Relaxed point defects in Ag6AuIn (P-6m2)

Each is one defect in a periodic cell, named by the atoms that it adds and removes. Nearby atoms may have rearranged, and its site needn't be the most stable one. Unless it was free, the lattice is the bulk crystal's, which may come from another functional.

One Ag vacancy (Ag35Au6In6), relaxed in r2SCAN:
47
Lattice="0 0 9.5627 8.7963 5.0786 0 -8.7963 5.0786 0" pbc="T T T"
Au 0.007 0.02 0
Ag -4.38 2.537 0
Ag -1.451 2.527 0
Ag 4.33 2.535 0
Ag -5.895 5.139 0
Au -2.943 5.085 0
Ag 0.018 5.072 0
Au 2.919 5.063 0
Ag 5.861 5.093 0
Ag -1.455 7.603 0
Ag 1.452 7.613 0
In 0.046 3.359 2.327
Ag -1.468 0.853 2.384
Ag 1.469 0.868 2.358
In -5.868 3.397 2.384
Ag -2.923 3.38 2.386
Ag 2.915 3.372 2.358
In 5.852 3.383 2.384
Ag -4.41 5.932 2.391
Ag -1.457 5.92 2.386
Ag 1.459 5.924 2.384
Ag 4.398 5.929 2.389
Ag -0.004 8.462 2.389
Ag -4.381 2.535 4.781
Ag -1.47 2.543 4.781
Ag 1.48 2.531 4.781
Ag 4.38 2.536 4.781
Ag -5.871 5.096 4.781
Au -2.928 5.076 4.781
Ag -0.005 5.08 4.781
Au 2.93 5.081 4.781
Ag 5.868 5.098 4.781
Au 8.793 5.079 4.781
Ag -1.453 7.605 4.781
Ag 1.451 7.605 4.781
Ag -1.468 0.853 7.179
Ag 1.469 0.868 7.204
In -5.868 3.397 7.179
Ag -2.923 3.38 7.177
In 0.046 3.359 7.236
Ag 2.915 3.372 7.204
In 5.852 3.383 7.179
Ag -4.41 5.932 7.172
Ag -1.457 5.92 7.177
Ag 1.459 5.924 7.179
Ag 4.398 5.929 7.174
Ag -0.004 8.462 7.174
